Relaxed crystal structures

LiHgBS3 (Cc), relaxed in r2SCAN+rVV10:
{"group": "Cc", "cell": {"a": 10.892, "b": 6.289, "c": 7.92, "beta": 115.88}, "sites": [["Hg", "4a", 0.2, 0.4275, 0.834], ["Li", "4a", 0.8285, 0.4524, 0.6859], ["B", "4a", 0.0346, 0.0817, 0.3381], ["S", "4a", 1.0271, 0.3622, 0.3886], ["S", "4a", 0.1943, 0.9723, 0.354], ["S", "4a", 0.8926, 0.9082, 0.2934]]}

HgB2S4 (P-1), relaxed in r2SCAN:
{"group": "P-1", "cell": {"a": 4.196, "b": 5.877, "c": 8.241, "alpha": 82.84, "beta": 55.71, "gamma": 80.54}, "sites": [["Hg", "1b", 0, 0, 0.5], ["B", "2i", 0.9971, 0.8974, 0.1265], ["S", "2i", 0.9104, 0.2111, 0.0987], ["S", "2i", 0.9773, 0.7224, 0.3236]]}

NaHgBS3 (P-6c2), relaxed in r2SCAN+rVV10:
{"group": "P-6c2", "cell": {"a": 6.293, "c": 7.728}, "sites": [["Na", "2a", 0, 0, 0], ["Hg", "2d", "1/3", "2/3", 0.25], ["B", "2f", "2/3", "1/3", 0.25], ["S", "6k", 0.3585, 0.0713, 0.25]]}

LiHgBS3 (P-6c2), relaxed in r2SCAN+rVV10:
{"group": "P-6c2", "cell": {"a": 6.174, "c": 7.071}, "sites": [["Li", "2a", 0, 0, 0], ["Hg", "2d", "1/3", "2/3", 0.25], ["B", "2f", "2/3", "1/3", 0.25], ["S", "6k", 0.3485, 0.0719, 0.25]]}

HgHfS3 (C2/m), relaxed in r2SCAN+rVV10:
{"group": "C2/m", "cell": {"a": 13.315, "b": 3.762, "c": 9.778, "beta": 106.69}, "sites": [["Hf", "2a", 0, 0, 0], ["Hf", "2c", 0, 0, 0.5], ["Hg", "4i", 0.343, 0, 0.1926], ["S", "4i", 0.0325, 0, 0.2613], ["S", "4i", 0.3589, 0, 0.9549], ["S", "4i", 0.358, 0, 0.4393]]}

HgSb2S4 (C2/m), relaxed in r2SCAN+rVV10:
{"group": "C2/m", "cell": {"a": 14.755, "b": 3.904, "c": 6.109, "beta": 93.69}, "sites": [["Hg", "2a", 0, 0, 0], ["Sb", "4i", 0.7131, 0, 0.2549], ["S", "4i", 0.6622, 0, 0.8669], ["S", "4i", 0.0932, 0, 0.3296]]}

HgSb2S4 (C2/m), relaxed in r2SCAN+rVV10:
{"group": "C2/m", "cell": {"a": 15.459, "b": 3.675, "c": 6.658, "beta": 90.41}, "sites": [["Hg", "2a", 0, 0, 0], ["Sb", "4i", 0.1938, 0, 0.2784], ["S", "4i", 0.1497, 0, 0.9253], ["S", "4i", 0.5934, 0, 0.3812]]}

BiHgSbS4 (Cm), relaxed in r2SCAN+rVV10:
{"group": "Cm", "cell": {"a": 14.709, "b": 3.985, "c": 6.182, "beta": 94.55}, "sites": [["Hg", "2a", 0, 0, 0], ["Sb", "2a", 0.7148, 0, 0.244], ["Bi", "2a", 0.2867, 0, 0.7371], ["S", "2a", 0.6583, 0, 0.8645], ["S", "2a", 0.3398, 0, 0.1389], ["S", "2a", 0.0968, 0, 0.3245], ["S", "2a", 0.9108, 0, 0.6648]]}

HgSbAsS4 (P1), relaxed in r2SCAN+rVV10:
{"group": "P1", "cell": {"a": 7.354, "b": 4.11, "c": 5.82, "alpha": 93.6, "beta": 91.28, "gamma": 102.9}, "sites": [["Hg", "1a", 0, 0, 0], ["Sb", "1a", 0.4351, 0.8366, 0.2732], ["As", "1a", 0.5817, 0.3863, 0.7692], ["S", "1a", 0.3418, 0.6558, 0.8671], ["S", "1a", 0.6861, 0.344, 0.1305], ["S", "1a", 0.1861, 0.154, 0.344], ["S", "1a", 0.823, 0.7806, 0.6582]]}

HgSb2S4 (C2/m), relaxed in r2SCAN:
{"group": "C2/m", "cell": {"a": 14.949, "b": 3.941, "c": 6.303, "beta": 94.46}, "sites": [["Hg", "2a", 0, 0, 0], ["Sb", "4i", 0.7141, 0, 0.2461], ["S", "4i", 0.6636, 0, 0.8694], ["S", "4i", 0.0957, 0, 0.3164]]}

Hg3Sb2S6 (C2/m), relaxed in r2SCAN+rVV10:
{"group": "C2/m", "cell": {"a": 17.345, "b": 3.97, "c": 8.904, "beta": 108.06}, "sites": [["Hg", "2a", 0, 0, 0], ["Hg", "4i", 0.8425, 0, 0.6663], ["Sb", "4i", 0.1793, 0, 0.8224], ["S", "4i", 0.3264, 0, 0.9594], ["S", "4i", 0.6999, 0, 0.6261], ["S", "4i", 0.9841, 0, 0.7288]]}

LiHgSbS3 (Cc), relaxed in r2SCAN+rVV10:
{"group": "Cc", "cell": {"a": 6.795, "b": 11.473, "c": 7.67, "beta": 114.57}, "sites": [["Sb", "4a", 0.023, 0.099, 0.07], ["Hg", "4a", 0.0398, 0.4431, 1.0936], ["Li", "4a", 0.0318, 0.7792, 1.0714], ["S", "4a", 0.7994, 0.1287, 0.2475], ["S", "4a", 0.2645, 0.2658, 0.213], ["S", "4a", 0.2899, 0.9529, 0.2898]]}
